LaPtRhGe2 (P4/nmm)

The starting structure is a guess, made by putting other elements into another crystal's structure, and relaxing or resizing it with learned potentials.

Method
r2SCAN: meta-GGA DFT (our DFT code), gave the structure
HSE06: hybrid DFT (our DFT code), at the r2SCAN geometry
PBEsol: plane-wave DFT (our DFT code), relaxed for itself
MACE-MPA-0: machine-learned potential, relaxed for itself

Computing times, on virtual CPUs of a shared AMD EPYC server
Method | k-points | One run
r2SCAN (our DFT code) | 7×7×3 | 47 s on 1 CPU
r2SCAN (VASP) | 7×7×3 | not given
PBEsol (our DFT code) | 7×7×3 | 32 s on 1 CPU
r2SCAN+SOC (our DFT code) | 7×7×3 | 89 s on 2 CPUs
HSE06 (our DFT code) | 7×7×3 | 58 s on 6 CPUs
MACE-MPA-0 | n/a | under 1 s on 1 CPU
PBEsol+DMFT (w2dynamics) | 8×8×4 | not given
One run is the wall time to compute the 10-atom cell from scratch, at fixed geometry with those k-points, plus any analysis of its bands, orbitals and charges, which differs between methods. DMFT's k-points and times are for primitive cells, which can have fewer atoms, and one run covers its bands and all the iterations of its loop.

HSE06 tends to make a metal's bands too wide and its moments too large, so a GGA is often nearer to measurement. The density of states is a broadened average over interpolated bands, and can be 20% or more from the value at the Fermi level itself.

Structure
The crystal is tetragonal (P4/nmm). Its primitive cell in extended XYZ format, in Å:
10
Lattice="4.3039 0 0 0 4.3039 0 0 0 10.2552" pbc="T T T"
Ge 0 0 5.128
Ge 2.152 2.152 5.128
Ge 2.152 0 8.985
Ge 0 2.152 1.271
Rh 0 0 0
Rh 2.152 2.152 0
La 2.152 0 2.613
La 0 2.152 7.642
Pt 2.152 0 6.454
Pt 0 2.152 3.801

Stability
At 0 K, PBEsol finds no imaginary vibration at the zone centre.

Properties
Property | r2SCAN | HSE06 | PBEsol | MACE-MPA-0
Formation energy (eV/atom) | −1.032 | n/a | −0.990 | −0.978
Volume per atom (Å³) | 19.00 | n/a | 18.60 | 19.45
Bulk modulus (GPa) | n/a | n/a | 144 | 113
Density of states at E_F (states/eV per atom) | 0.41 | 0.32 | 0.46 | n/a
Shear modulus (GPa) | n/a | n/a | 55 | 38
Debye temperature from elasticity (K) | n/a | n/a | 291 | 245
Highest phonon at Γ (cm⁻¹) | n/a | n/a | 243 | 201

It has no band gap in r2SCAN. It has none in HSE06 either. Dynamical mean-field theory (PBEsol+DMFT in w2dynamics; U = 4.5 eV and J = 0.67 eV on Rh d; no 4f states) describes the paramagnet at 600 K. Such results depend on U and J. The paramagnet is a Fermi liquid. It has a mass enhancement of 1.0 and no large unscreened d moment.